Relaxed point defects in AlGa2N3 (P-4m2)

Each is one defect in a periodic cell, named by the atoms that it adds and removes. Nearby atoms may have rearranged, and its site needn't be the most stable one. Unless it was free, the lattice is the bulk crystal's, which may come from another functional.

Ga in place of one N atom (Al32Ga65N95, charge +4), loosely relaxed in r2SCAN:
192
Lattice="6.3042 6.3042 0 -6.3042 6.3042 0 0 0 26.7004" pbc="T T T"
Al -0.01 1.577 1.037
Al -3.161 4.729 1.039
Al -0.009 4.729 1.038
Al 3.143 4.728 1.039
Al -3.161 7.881 1.038
Al -0.009 7.881 1.037
Al 3.144 7.881 1.038
Al -0.009 11.033 1.038
N 1.564 1.577 2.118
N -1.585 4.729 2.122
N 1.566 4.729 2.121
N 4.719 4.728 2.122
N -1.586 7.881 2.118
N 1.567 7.881 2.118
N 4.719 7.881 2.121
N 1.566 11.033 2.121
Al -1.585 3.153 3.145
Al 1.565 3.151 3.143
Al -4.739 6.306 3.143
Al -1.585 6.307 3.144
Al 1.567 6.307 3.142
Al 4.719 6.305 3.145
Al -1.585 9.455 3.144
Al 1.567 9.455 3.142
N 3.141 3.148 4.222
N -0.009 3.153 4.229
N -3.163 6.31 4.222
N -0.008 6.309 4.225
N 3.143 6.307 4.225
N 6.295 6.304 4.229
N -0.008 9.453 4.225
N 3.143 9.455 4.225
Ga -0.007 1.576 5.323
Ga -3.166 4.733 5.309
Ga -0.002 4.734 5.318
Ga 3.138 4.725 5.309
Ga -3.156 7.881 5.325
Ga -0.003 7.881 5.328
Ga 3.136 7.881 5.324
Ga -0.002 11.027 5.318
N 1.567 1.576 6.51
N -1.59 4.746 6.49
N 1.574 4.737 6.505
N -1.584 7.88 6.513
N 1.57 7.88 6.516
N 4.721 7.88 6.511
N -1.59 11.015 6.49
N 1.574 11.024 6.505
Ga -1.626 3.18 7.546
Ga 4.678 6.276 7.546
Ga 1.579 3.162 7.567
Ga -4.725 6.295 7.567
Ga -1.556 6.303 7.584
Ga 1.566 6.306 7.6
Ga -1.556 9.458 7.584
Ga 1.566 9.454 7.6
N -0.013 3.207 8.738
N -0.013 12.553 8.738
N -3.145 3.151 8.788
N 3.129 3.163 8.785
N -3.175 6.294 8.786
N -0.005 6.304 8.79
N 3.159 6.306 8.788
N -0.004 9.457 8.79
Ga -0.233 1.576 9.552
Ga -2.932 7.88 9.745
Ga -3.144 4.719 9.885
Ga -0.015 4.746 9.905
Ga 3.161 4.737 9.885
Ga 0.019 7.88 9.885
Ga 3.099 7.88 9.863
Ga -0.014 11.014 9.905
N 1.582 4.786 11.048
N 1.582 10.974 11.048
N -1.507 1.576 11.116
N -1.586 4.755 11.062
N -1.581 7.88 11.083
N 1.586 7.879 11.064
N -1.585 11.006 11.063
Ga 0.358 1.576 11.952
Ga -1.689 3.264 12.23
Ga 4.615 6.192 12.231
Ga -1.548 6.314 12.224
Ga 1.563 6.361 12.236
Ga -1.548 9.447 12.224
Ga 1.563 9.398 12.235
Ga 1.718 3.51 12.388
Ga -4.585 5.946 12.388
N 0.004 0.06 13.302
N 0.003 3.092 13.303
N -3.087 6.289 13.406
N 0.006 6.301 13.357
N 3.127 6.302 13.379
N -3.086 9.471 13.406
N 0.006 9.459 13.357
N 3.127 9.459 13.378
Ga -3.121 4.697 14.601
Ga 0.013 4.785 14.577
Ga 3.182 4.759 14.601
Ga -3.138 7.88 14.566
Ga 0.004 7.88 14.55
Ga 3.148 7.88 14.555
Ga 0.013 10.975 14.578
Ga -0.002 1.576 14.681
N -4.718 4.737 15.641
N 1.586 4.719 15.641
N -1.566 7.88 15.643
N 1.578 7.88 15.64
N -1.546 4.712 15.653
N -4.705 7.879 15.659
N 4.71 7.88 15.664
N -1.546 11.048 15.653
Ga 1.588 3.158 16.846
Ga -4.716 6.297 16.847
Ga -1.561 6.313 16.836
Ga 1.581 6.314 16.832
Ga -1.562 9.448 16.835
Ga 1.581 9.446 16.833
Ga -1.568 3.153 16.857
Ga 4.735 6.303 16.857
N 0.012 3.15 17.922
N -3.15 3.155 17.918
N -6.292 6.306 17.922
N -3.138 6.301 17.915
N 0.01 6.304 17.917
N 3.154 6.302 17.918
N -3.138 9.459 17.915
N 0.01 9.457 17.917
Ga 0.008 1.576 19.098
Ga -3.147 4.729 19.095
Ga 0.007 4.731 19.094
Ga 3.157 4.728 19.095
Ga -3.145 7.88 19.091
Ga 0.006 7.88 19.093
Ga 3.154 7.88 19.094
Ga 0.006 11.03 19.094
N -1.572 1.576 20.183
N -4.723 4.729 20.185
N -1.571 4.728 20.184
N 1.581 4.728 20.185
N -4.72 7.88 20.185
N -1.571 7.88 20.183
N 1.581 7.88 20.185
N -1.571 11.033 20.184
Ga -1.574 3.153 21.346
Ga 1.58 3.152 21.347
Ga -4.724 6.304 21.347
Ga -1.573 6.305 21.346
Ga 1.579 6.304 21.347
Ga 4.73 6.304 21.346
Ga -1.573 9.456 21.346
Ga 1.579 9.457 21.347
N 0.002 0.001 22.464
N -3.15 3.152 22.465
N 0.002 3.152 22.464
N -3.149 6.305 22.465
N 0.002 6.305 22.464
N 3.154 6.304 22.465
N -3.15 9.456 22.465
N 0.002 9.456 22.464
Al -0.002 1.576 23.524
Al -3.153 4.728 23.524
Al -0.002 4.728 23.524
Al 3.151 4.728 23.524
Al -3.153 7.88 23.525
Al -0.002 7.88 23.524
Al 3.151 7.88 23.524
Al -0.002 11.033 23.524
N 1.573 1.576 24.573
N -1.578 4.728 24.572
N 1.574 4.728 24.572
N 4.726 4.728 24.572
N -1.579 7.881 24.573
N 1.574 7.88 24.573
N 4.726 7.88 24.573
N 1.574 11.033 24.572
Al -1.582 3.153 25.63
Al 1.57 3.153 25.631
Al -4.734 6.304 25.631
Al -1.582 6.304 25.631
Al 1.57 6.304 25.631
Al 4.722 6.304 25.63
Al -1.582 9.457 25.631
Al 1.57 9.457 25.631
N -0.007 3.153 26.696
N 3.145 3.153 26.697
N -3.159 6.304 26.697
N -0.007 6.304 26.696
N 3.145 6.304 26.697
N 6.297 6.304 26.696
N -0.007 9.457 26.696
N 3.146 9.457 26.697

Ga in place of one N atom (Al32Ga65N95, charge -2), loosely relaxed in r2SCAN:
192
Lattice="6.3042 6.3042 0 -6.3042 6.3042 0 0 0 26.7004" pbc="T T T"
Al -0.002 1.576 1.047
Al -3.151 7.88 1.048
Al -0.002 7.88 1.049
Al 3.153 7.88 1.049
Al -3.151 4.729 1.051
Al -0.001 4.727 1.051
Al 3.153 4.727 1.051
Al -0.001 11.033 1.051
N -1.576 1.576 2.092
N 1.576 1.576 2.082
N -4.728 4.731 2.093
N -1.576 4.728 2.098
N 1.576 4.725 2.093
N 4.728 4.728 2.098
N -1.576 7.88 2.093
N 1.576 7.88 2.086
Al -1.576 3.149 3.168
Al 1.576 3.143 3.159
Al -4.728 6.313 3.158
Al -1.578 6.306 3.167
Al 1.576 6.305 3.156
Al 4.729 6.306 3.167
Al -1.577 9.454 3.167
Al 1.576 9.455 3.156
N 0.006 0.013 4.185
N 0.005 3.14 4.185
N -3.158 6.317 4.185
N 0.005 6.304 4.181
N 3.147 6.304 4.181
N -3.158 9.444 4.185
N 0.005 9.456 4.182
N 3.146 9.456 4.182
Ga -3.165 4.738 5.34
Ga 0.011 4.718 5.341
Ga 3.14 4.718 5.341
Ga 0.008 7.879 5.347
Ga 3.143 7.879 5.347
Ga 0.012 11.042 5.34
Ga 0.003 1.576 5.375
Ga -3.155 7.88 5.375
N -1.577 4.728 6.409
N 4.728 4.728 6.409
N 1.576 1.577 6.497
N -4.729 4.732 6.466
N 1.576 4.725 6.465
N -1.559 7.88 6.464
N 1.576 7.88 6.473
N 4.711 7.88 6.463
Ga -1.621 3.182 7.589
Ga -1.531 6.274 7.589
Ga 1.576 6.294 7.629
Ga 4.682 6.274 7.588
Ga -1.532 9.486 7.589
Ga 1.576 9.466 7.629
Ga 1.577 3.153 7.668
Ga -4.728 6.304 7.668
N -0.071 3.22 8.678
N -3.081 6.235 8.679
N 6.233 6.236 8.678
N -3.081 9.524 8.679
N 0.013 6.303 8.752
N 3.139 6.303 8.752
N 0.012 9.457 8.753
N 3.139 9.457 8.752
Ga -0.181 1.574 9.794
Ga -2.972 7.878 9.796
Ga -3.157 4.738 9.936
Ga 0.008 4.717 9.936
Ga 3.145 4.718 9.936
Ga 0.051 7.879 9.909
Ga 3.099 7.88 9.909
Ga 0.007 11.042 9.936
Ga 1.574 1.578 11.089
N -1.575 4.728 11.075
N 4.728 4.728 11.074
N 1.577 4.869 11.073
N -1.448 7.88 11.074
N 1.575 7.883 11.072
N 4.6 7.879 11.073
N 1.577 10.896 11.071
Ga -1.566 3.145 12.212
Ga -1.584 6.311 12.213
Ga 4.737 6.311 12.213
Ga 1.577 6.364 12.237
Ga -1.585 9.45 12.213
Ga 1.577 9.402 12.237
Ga 1.577 3.349 12.354
Ga -4.727 6.109 12.351
N 0.002 6.319 13.396
N 3.151 6.319 13.396
N 0.002 9.443 13.396
N 3.152 9.443 13.396
N -0.071 3.227 13.473
N 3.224 3.227 13.472
N -3.079 6.232 13.471
N 6.232 6.232 13.471
Ga 0.002 1.577 14.479
Ga -3.153 7.881 14.479
Ga -0.008 7.881 14.521
Ga 3.161 7.881 14.521
Ga -3.119 4.684 14.559
Ga -0.033 4.775 14.561
Ga 3.185 4.775 14.561
Ga -0.032 10.988 14.56
N -1.572 1.577 15.684
N 1.577 1.577 15.652
N -1.576 4.73 15.744
N 1.576 4.747 15.686
N 4.729 4.73 15.744
N -1.578 7.881 15.684
N 1.576 7.881 15.68
N 1.576 11.016 15.686
Ga -1.566 3.141 16.808
Ga 1.577 3.151 16.772
Ga -4.727 6.308 16.772
Ga -1.586 6.318 16.809
Ga 1.576 6.312 16.802
Ga 4.739 6.318 16.809
Ga -1.585 9.445 16.808
Ga 1.577 9.451 16.801
N 0.013 3.147 17.951
N 3.141 3.147 17.951
N -6.291 6.312 17.951
N -3.164 6.312 17.952
N 0 6.312 17.956
N 3.153 6.312 17.956
N 0.001 9.451 17.956
N 3.152 9.451 17.956
Ga 0.011 1.578 19.067
Ga -3.154 4.731 19.056
Ga 0.003 4.728 19.056
Ga 3.15 4.728 19.056
Ga -3.161 7.882 19.067
Ga 0.001 7.882 19.071
Ga 3.152 7.882 19.071
Ga 0.003 11.036 19.056
N -1.571 1.577 20.209
N 1.576 1.577 20.221
N -4.728 4.729 20.208
N -1.575 4.729 20.203
N 1.577 4.729 20.208
N 4.729 4.729 20.203
N -1.58 7.882 20.21
N 1.577 7.881 20.217
Ga -1.575 3.155 21.328
Ga 1.577 3.156 21.332
Ga -4.728 6.303 21.332
Ga -1.577 6.304 21.327
Ga 1.576 6.303 21.331
Ga 4.729 6.304 21.327
Ga -1.577 9.459 21.328
Ga 1.576 9.46 21.331
N 0 -0.001 22.483
N -3.151 3.153 22.482
N -0.001 3.154 22.483
N 3.153 3.154 22.483
N -3.151 6.304 22.483
N -0.001 6.304 22.482
N 3.154 6.304 22.482
N -0.001 9.458 22.482
Al 0 1.577 23.519
Al -3.151 4.728 23.52
Al 0 4.729 23.52
Al 3.153 4.729 23.52
Al -3.152 7.881 23.519
Al 0 7.881 23.518
Al 3.153 7.881 23.518
Al 0 11.033 23.52
N -1.576 1.576 24.576
N 1.576 1.576 24.576
N -4.728 4.728 24.576
N -1.576 4.728 24.576
N 1.576 4.729 24.576
N 4.728 4.728 24.576
N -1.575 7.881 24.576
N 1.576 7.881 24.576
Al -1.576 3.153 25.633
Al 1.576 3.153 25.635
Al -4.728 6.304 25.635
Al -1.576 6.304 25.633
Al 1.576 6.304 25.634
Al 4.728 6.304 25.633
Al -1.576 9.457 25.633
Al 1.576 9.457 25.635
N -3.151 3.153 26.685
N -0.002 3.153 26.684
N 3.153 3.153 26.684
N -3.151 6.304 26.684
N -0.001 6.304 26.685
N 3.152 6.304 26.685
N 6.303 6.303 26.683
N -0.001 9.457 26.685

Ga in place of one N atom (Al32Ga65N95, charge +3, atomic moments summing to 0.7 μB), loosely relaxed in r2SCAN:
192
Lattice="6.3042 6.3042 0 -6.3042 6.3042 0 0 0 26.7004" pbc="T T T"
Al -0.016 1.576 1.043
Al -3.167 4.728 1.045
Al -0.015 4.728 1.044
Al 3.137 4.728 1.045
Al -3.168 7.88 1.044
Al -0.014 7.88 1.042
Al 3.138 7.88 1.044
Al -0.015 11.033 1.044
N 1.556 1.576 2.118
N -1.592 4.728 2.121
N 1.558 4.728 2.12
N 4.712 4.728 2.121
N -1.592 7.88 2.117
N 1.559 7.88 2.119
N 4.712 7.88 2.122
N 1.558 11.033 2.12
Al -1.597 3.153 3.156
Al 1.553 3.151 3.153
Al -4.751 6.306 3.153
Al -1.596 6.306 3.153
Al 1.555 6.305 3.152
Al 4.707 6.304 3.156
Al -1.596 9.454 3.153
Al 1.555 9.456 3.152
N 3.128 3.145 4.221
N -0.023 3.155 4.231
N -3.176 6.311 4.221
N -0.022 6.307 4.227
N 3.129 6.303 4.226
N 6.281 6.302 4.231
N -0.022 9.453 4.227
N 3.129 9.458 4.226
Ga -0.024 1.576 5.338
Ga -3.186 4.737 5.325
Ga -0.025 4.735 5.338
Ga 3.118 4.72 5.325
Ga -3.172 7.88 5.339
Ga -0.023 7.88 5.342
Ga 3.116 7.88 5.333
Ga -0.025 11.026 5.338
N 1.553 1.576 6.509
N 1.553 4.732 6.507
N 4.688 4.705 6.496
N -1.617 4.752 6.496
N -1.602 7.88 6.519
N 1.548 7.88 6.515
N 4.697 7.88 6.501
N 1.553 11.029 6.507
Ga -1.644 3.174 7.559
Ga 1.553 3.156 7.588
Ga -4.751 6.301 7.588
Ga -1.584 6.309 7.611
Ga 1.542 6.303 7.607
Ga 4.66 6.282 7.558
Ga -1.584 9.452 7.611
Ga 1.542 9.458 7.607
N -0.052 3.2 8.72
N 6.252 6.256 8.72
N 3.106 3.147 8.804
N -3.198 6.309 8.804
N -0.023 6.302 8.796
N 3.127 6.304 8.775
N -0.023 9.459 8.796
N 3.127 9.456 8.775
Ga -0.228 1.576 9.627
Ga -3.014 7.881 9.847
Ga -3.146 4.716 9.883
Ga -0.013 4.728 9.903
Ga 3.158 4.741 9.883
Ga -0.004 7.88 9.894
Ga 3.069 7.88 9.87
Ga -0.013 11.033 9.903
N -1.584 4.751 11.061
N 1.589 4.775 11.055
N -1.572 7.88 11.101
N 1.549 7.88 11.07
N 4.637 7.88 11.1
N -1.584 11.01 11.061
N 1.589 10.986 11.054
Ga 0.496 1.576 11.851
Ga -1.679 3.225 12.2
Ga 4.625 6.232 12.2
Ga -1.522 6.304 12.228
Ga 1.577 6.354 12.233
Ga 1.577 9.406 12.233
Ga -1.522 9.457 12.228
Ga 1.794 3.473 12.377
Ga -4.51 5.983 12.378
N 0.029 0.071 13.263
N 0.029 3.082 13.263
N -3.032 6.268 13.447
N 0.028 6.299 13.366
N 3.143 6.3 13.382
N -3.032 9.493 13.448
N 0.028 9.462 13.366
N 3.143 9.46 13.382
Ga 0.029 4.763 14.547
Ga 0.02 7.88 14.544
Ga 3.161 7.88 14.541
Ga 0.029 10.998 14.547
Ga 0.02 1.576 14.619
Ga -3.1 4.684 14.603
Ga 3.204 4.773 14.603
Ga -3.111 7.881 14.562
N -1.565 1.576 15.645
N -4.707 4.739 15.64
N 1.597 4.718 15.64
N -4.696 7.88 15.646
N 1.594 7.88 15.644
N -1.519 4.7 15.657
N -1.544 7.88 15.657
N -1.519 11.061 15.657
Ga -1.548 3.142 16.841
Ga 1.598 3.155 16.829
Ga -4.706 6.302 16.829
Ga -1.544 6.305 16.825
Ga 1.59 6.311 16.82
Ga 4.756 6.315 16.841
Ga -1.545 9.457 16.825
Ga 1.59 9.45 16.82
N 0.026 3.146 17.925
N -3.135 3.153 17.912
N -6.278 6.311 17.925
N -3.127 6.3 17.91
N 0.023 6.302 17.921
N 3.169 6.304 17.912
N -3.127 9.461 17.91
N 0.023 9.459 17.921
Ga 0.018 1.576 19.094
Ga -3.139 4.727 19.082
Ga 0.014 4.728 19.085
Ga 3.165 4.729 19.082
Ga -3.135 7.88 19.078
Ga 0.014 7.88 19.084
Ga 3.162 7.88 19.083
Ga 0.014 11.033 19.086
N -1.566 1.576 20.183
N -4.714 4.729 20.184
N -1.564 4.728 20.182
N 1.59 4.728 20.184
N -4.708 7.88 20.185
N -1.563 7.88 20.182
N 1.589 7.88 20.184
N -1.564 11.033 20.182
Ga -1.569 3.153 21.341
Ga 1.587 3.153 21.342
Ga -4.717 6.304 21.342
Ga -1.568 6.304 21.339
Ga 1.584 6.304 21.34
Ga 4.735 6.304 21.34
Ga -1.568 9.457 21.339
Ga 1.585 9.457 21.34
N -3.146 3.152 22.465
N 0.007 3.152 22.462
N -6.297 6.305 22.462
N -3.144 6.304 22.465
N 0.006 6.304 22.463
N 3.158 6.304 22.465
N -3.144 9.457 22.465
N 0.007 9.457 22.463
Al 0.001 1.576 23.521
Al -3.151 4.728 23.522
Al 0.001 4.728 23.521
Al 3.154 4.728 23.522
Al -3.15 7.88 23.523
Al 0.001 7.88 23.521
Al 3.153 7.88 23.522
Al 0.001 11.033 23.521
N -1.576 1.576 24.572
N 1.575 1.576 24.572
N -4.729 4.728 24.572
N -1.576 4.728 24.572
N 1.575 4.728 24.572
N 4.728 4.728 24.572
N -1.576 7.88 24.572
N 1.575 7.88 24.572
Al -1.584 3.152 25.632
Al 1.568 3.152 25.632
Al -4.736 6.304 25.632
Al -1.584 6.304 25.632
Al 1.569 6.304 25.632
Al 4.72 6.304 25.632
Al -1.584 9.456 25.632
Al 1.569 9.456 25.632
N -0.01 3.152 26.696
N 3.142 3.152 26.696
N -3.162 6.304 26.696
N -0.009 6.304 26.696
N 3.143 6.304 26.697
N 6.294 6.304 26.696
N -0.009 9.457 26.696
N 3.143 9.457 26.697

Ga in place of one N atom (Al32Ga65N95, charge +1, atomic moments summing to 0.7 μB), loosely relaxed in r2SCAN:
192
Lattice="6.3042 6.3042 0 -6.3042 6.3042 0 0 0 26.7004" pbc="T T T"
Al -0.008 1.576 1.041
Al -3.159 4.729 1.045
Al -0.008 4.727 1.045
Al 3.145 4.727 1.045
Al -3.159 7.88 1.041
Al -0.009 7.88 1.042
Al 3.145 7.88 1.042
Al -0.008 11.033 1.045
N 1.568 1.576 2.098
N -1.583 4.728 2.11
N 1.569 4.725 2.108
N 4.721 4.728 2.11
N -1.584 7.88 2.104
N 1.569 7.88 2.1
N 4.721 7.88 2.104
N 1.569 11.036 2.108
Al 1.569 3.144 3.149
Al -4.735 6.312 3.149
Al 1.57 6.306 3.146
Al 1.57 9.455 3.146
Al -1.582 3.149 3.154
Al -1.583 6.307 3.154
Al 4.722 6.307 3.154
Al -1.583 9.453 3.154
N -0.003 0.011 4.204
N -0.003 3.142 4.204
N 3.142 3.141 4.204
N -3.162 6.315 4.204
N -0.002 6.307 4.199
N 3.142 6.307 4.2
N -0.002 9.454 4.199
N 3.142 9.454 4.2
Ga -3.167 4.734 5.319
Ga 0.005 4.723 5.319
Ga 3.138 4.723 5.319
Ga 0.006 7.88 5.332
Ga 3.134 7.88 5.334
Ga 0.005 11.037 5.319
Ga -0.011 1.576 5.353
Ga -3.155 7.88 5.353
N -1.581 4.728 6.433
N 4.723 4.728 6.433
N 1.569 1.576 6.504
N 1.571 4.735 6.478
N -1.561 7.88 6.489
N 1.569 7.88 6.501
N 4.701 7.88 6.49
N 1.571 11.026 6.478
Ga -1.642 3.184 7.568
Ga 1.571 3.164 7.608
Ga -4.734 6.293 7.608
Ga -1.522 6.272 7.567
Ga 1.57 6.298 7.619
Ga 4.662 6.272 7.568
Ga -1.522 9.488 7.567
Ga 1.57 9.463 7.619
N -0.065 3.216 8.686
N 3.206 3.217 8.686
N -3.099 6.24 8.686
N 6.239 6.24 8.686
N 0.01 6.295 8.788
N 3.13 6.295 8.788
N 0.01 9.466 8.788
N 3.13 9.466 8.788
Ga -0.26 1.576 9.659
Ga -2.908 7.881 9.659
Ga -3.145 4.745 9.923
Ga -0.019 4.711 9.923
Ga 3.159 4.712 9.923
Ga 0.031 7.88 9.908
Ga 3.104 7.881 9.909
Ga -0.019 11.05 9.923
Ga 1.567 1.577 11.004
N -1.582 4.728 11.08
N 1.57 4.659 11.102
N 4.722 4.728 11.08
N -4.734 4.798 11.102
N -1.535 7.88 11.064
N 1.567 7.88 11.088
N 4.671 7.88 11.064
Ga -1.586 3.153 12.22
Ga -1.578 6.303 12.221
Ga 1.57 6.311 12.247
Ga 4.718 6.303 12.22
Ga 1.57 9.45 12.247
Ga -1.578 9.458 12.22
Ga 1.571 3.319 12.557
Ga -4.734 6.138 12.557
N -0.007 6.307 13.373
N 3.147 6.307 13.373
N -0.007 9.454 13.373
N 3.147 9.454 13.373
N -0.084 3.192 13.469
N -3.079 6.264 13.469
N 6.22 6.265 13.469
N -3.079 9.497 13.469
Ga -0.003 7.88 14.529
Ga 3.144 7.881 14.529
Ga -0.033 1.576 14.569
Ga -3.124 4.675 14.589
Ga -0.038 4.781 14.588
Ga 3.18 4.782 14.589
Ga -3.131 7.88 14.568
Ga -0.038 10.98 14.588
N 1.57 1.576 15.655
N -1.581 4.728 15.723
N 1.571 4.742 15.667
N 4.723 4.729 15.723
N -1.561 7.88 15.683
N 1.57 7.88 15.657
N 4.702 7.88 15.683
N 1.571 11.019 15.667
Ga -1.581 3.142 16.84
Ga 1.571 3.156 16.809
Ga -4.733 6.301 16.809
Ga -1.582 6.314 16.839
Ga 1.571 6.315 16.821
Ga 4.723 6.314 16.84
Ga -1.582 9.447 16.839
Ga 1.571 9.445 16.821
N 0.003 0.004 17.941
N 0.003 3.148 17.941
N 3.139 3.149 17.941
N -3.165 6.308 17.941
N -0.001 6.307 17.946
N 3.142 6.307 17.947
N -0.001 9.453 17.946
N 3.142 9.453 17.947
Ga 0.002 1.576 19.086
Ga -3.161 4.729 19.081
Ga -0.002 4.727 19.081
Ga 3.143 4.728 19.081
Ga -3.163 7.88 19.086
Ga -0.002 7.88 19.089
Ga 3.144 7.88 19.09
Ga -0.002 11.033 19.081
N 1.571 1.576 20.21
N -1.582 4.728 20.199
N 1.57 4.727 20.205
N 4.722 4.728 20.199
N -1.584 7.88 20.202
N 1.571 7.88 20.21
N 4.726 7.88 20.201
N 1.57 11.034 20.205
Ga -1.582 3.153 21.34
Ga 1.569 3.153 21.345
Ga -4.735 6.304 21.345
Ga -1.583 6.304 21.341
Ga 1.569 6.303 21.344
Ga 4.722 6.304 21.34
Ga -1.583 9.457 21.341
Ga 1.569 9.458 21.344
N -0.008 3.152 22.479
N 3.146 3.152 22.479
N -3.158 6.304 22.479
N -0.008 6.304 22.478
N 3.146 6.304 22.478
N 6.296 6.304 22.479
N -0.008 9.457 22.478
N 3.146 9.457 22.478
Al -0.008 1.576 23.524
Al -3.159 4.728 23.524
Al -0.008 4.728 23.524
Al 3.145 4.728 23.525
Al -3.159 7.88 23.525
Al -0.008 7.88 23.524
Al 3.145 7.88 23.524
Al -0.008 11.032 23.524
N 1.569 1.576 24.577
N -1.583 4.728 24.577
N 1.569 4.728 24.577
N 4.721 4.728 24.577
N -1.583 7.88 24.578
N 1.569 7.88 24.577
N 4.72 7.88 24.578
N 1.569 11.032 24.577
Al -1.585 3.153 25.633
Al 1.568 3.153 25.633
Al -4.736 6.304 25.633
Al -1.584 6.304 25.633
Al 1.568 6.304 25.634
Al 4.719 6.304 25.633
Al -1.584 9.457 25.633
Al 1.568 9.457 25.634
N -0.009 3.153 26.691
N 3.145 3.153 26.691
N -3.159 6.304 26.691
N -0.008 6.303 26.692
N 3.144 6.303 26.692
N 6.295 6.303 26.691
N -0.008 9.458 26.692
N 3.144 9.457 26.693

Ga in place of one N atom (Al32Ga65N95, charge -1, atomic moments summing to 0.8 μB), loosely relaxed in r2SCAN:
192
Lattice="6.3042 6.3042 0 -6.3042 6.3042 0 0 0 26.7004" pbc="T T T"
Al -0.001 1.576 1.045
Al -3.151 4.729 1.048
Al -0.001 4.727 1.048
Al 3.153 4.728 1.048
Al -3.151 7.88 1.045
Al -0.001 7.88 1.046
Al 3.153 7.88 1.046
Al -0.001 11.033 1.048
N -1.577 1.576 2.096
N 1.576 1.576 2.086
N -4.728 4.732 2.097
N -1.576 4.728 2.101
N 1.576 4.725 2.097
N 4.728 4.728 2.101
N -1.576 7.881 2.096
N 1.576 7.88 2.091
Al -1.575 3.15 3.163
Al 1.576 3.143 3.156
Al -4.728 6.313 3.156
Al -1.577 6.307 3.163
Al 1.576 6.305 3.153
Al 4.729 6.307 3.163
Al -1.577 9.454 3.163
Al 1.576 9.456 3.153
N 0.005 0.013 4.191
N 0.005 3.14 4.192
N -3.157 6.317 4.192
N 0.005 6.305 4.188
N 3.147 6.305 4.188
N -3.157 9.444 4.191
N 0.005 9.456 4.188
N 3.147 9.456 4.188
Ga -3.163 4.738 5.334
Ga 0.011 4.719 5.334
Ga 3.141 4.719 5.334
Ga 0.01 7.88 5.342
Ga 3.142 7.88 5.342
Ga 0.011 11.042 5.334
Ga 0.001 1.576 5.37
Ga -3.153 7.88 5.37
N -1.576 4.728 6.417
N 4.728 4.728 6.417
N 1.576 1.576 6.502
N -4.728 4.731 6.471
N 1.576 4.726 6.471
N -1.556 7.88 6.471
N 1.576 7.88 6.482
N 4.708 7.88 6.471
Ga -1.625 3.182 7.582
Ga -1.527 6.275 7.582
Ga 1.576 6.294 7.623
Ga 4.679 6.274 7.581
Ga -1.526 9.486 7.581
Ga 1.576 9.467 7.623
Ga 1.576 3.154 7.653
Ga -4.728 6.302 7.653
N -0.072 3.217 8.682
N -3.08 6.239 8.682
N 6.232 6.238 8.681
N -3.08 9.523 8.681
N 0.016 6.299 8.764
N 3.136 6.3 8.764
N 0.016 9.461 8.764
N 3.136 9.462 8.764
Ga -0.216 1.574 9.765
Ga -2.936 7.882 9.766
Ga -3.15 4.743 9.927
Ga -0.002 4.714 9.928
Ga 3.154 4.714 9.927
Ga 0.056 7.88 9.904
Ga 3.096 7.881 9.904
Ga -0.002 11.047 9.927
Ga 1.576 1.576 11.035
N -1.576 4.729 11.077
N 4.728 4.729 11.077
N 1.576 4.776 11.088
N -1.446 7.881 11.071
N 1.576 7.881 11.082
N 4.599 7.881 11.071
N 1.576 10.986 11.088
Ga -1.578 3.145 12.21
Ga -1.574 6.312 12.21
Ga 1.576 6.335 12.237
Ga 4.726 6.312 12.21
Ga -1.573 9.45 12.21
Ga 1.576 9.427 12.236
Ga 1.578 3.314 12.439
Ga -4.73 6.143 12.439
N 0.002 6.312 13.388
N 3.15 6.312 13.389
N 0.002 9.45 13.388
N 3.151 9.45 13.388
N -0.074 3.21 13.466
N -3.078 6.248 13.466
N 6.228 6.248 13.467
N -3.076 9.515 13.468
Ga -0.012 1.577 14.512
Ga -3.14 7.881 14.513
Ga -0.002 7.881 14.519
Ga 3.155 7.881 14.519
Ga -3.12 4.684 14.565
Ga -0.032 4.774 14.565
Ga 3.184 4.774 14.566
Ga -0.032 10.988 14.566
N 1.576 1.577 15.653
N -1.576 4.729 15.731
N 1.576 4.743 15.677
N 4.728 4.729 15.732
N -1.569 7.881 15.681
N 1.576 7.881 15.669
N 4.722 7.881 15.681
N 1.576 11.019 15.677
Ga -1.57 3.142 16.816
Ga 1.577 3.152 16.784
Ga -4.728 6.305 16.784
Ga -1.581 6.316 16.816
Ga 1.576 6.312 16.805
Ga 4.734 6.316 16.816
Ga -1.581 9.446 16.816
Ga 1.576 9.45 16.804
N 0.01 3.148 17.945
N 3.142 3.148 17.945
N -6.294 6.311 17.945
N -3.161 6.311 17.945
N 0.002 6.31 17.949
N 3.151 6.31 17.949
N 0.002 9.453 17.949
N 3.151 9.453 17.949
Ga 0.009 1.577 19.071
Ga -3.154 4.73 19.063
Ga 0.003 4.728 19.063
Ga 3.15 4.728 19.063
Ga -3.16 7.881 19.071
Ga 0.002 7.881 19.074
Ga 3.151 7.881 19.074
Ga 0.003 11.035 19.063
N -1.572 1.577 20.203
N 1.576 1.577 20.214
N -4.728 4.729 20.204
N -1.576 4.729 20.199
N 1.576 4.729 20.204
N 4.729 4.729 20.199
N -1.579 7.881 20.203
N 1.576 7.881 20.211
Ga -1.575 3.154 21.329
Ga 1.576 3.155 21.334
Ga -4.728 6.303 21.334
Ga -1.576 6.304 21.329
Ga 1.576 6.303 21.332
Ga 4.729 6.304 21.329
Ga -1.576 9.458 21.329
Ga 1.576 9.459 21.332
N -0.001 0 22.478
N -3.151 3.153 22.477
N -0.001 3.154 22.478
N 3.153 3.154 22.478
N -3.151 6.304 22.478
N -0.001 6.304 22.477
N 3.153 6.304 22.477
N -0.001 9.457 22.477
Al 0 1.577 23.518
Al -3.151 4.728 23.519
Al 0 4.729 23.519
Al 3.153 4.729 23.519
Al -3.151 7.881 23.519
Al 0 7.881 23.518
Al 3.152 7.881 23.518
Al 0 11.033 23.519
N -1.576 1.577 24.574
N 1.576 1.576 24.574
N -4.728 4.728 24.574
N -1.576 4.728 24.574
N 1.576 4.729 24.574
N 4.728 4.728 24.574
N -1.575 7.881 24.574
N 1.576 7.881 24.574
Al -1.576 3.153 25.632
Al 1.576 3.153 25.633
Al -4.728 6.304 25.633
Al -1.576 6.304 25.632
Al 1.576 6.304 25.633
Al 4.728 6.304 25.632
Al -1.576 9.457 25.632
Al 1.576 9.457 25.633
N -3.152 3.153 26.686
N -0.001 3.153 26.684
N 3.154 3.153 26.685
N -3.151 6.304 26.684
N 0 6.304 26.686
N 3.152 6.304 26.686
N 6.303 6.304 26.684
N 0 9.458 26.686
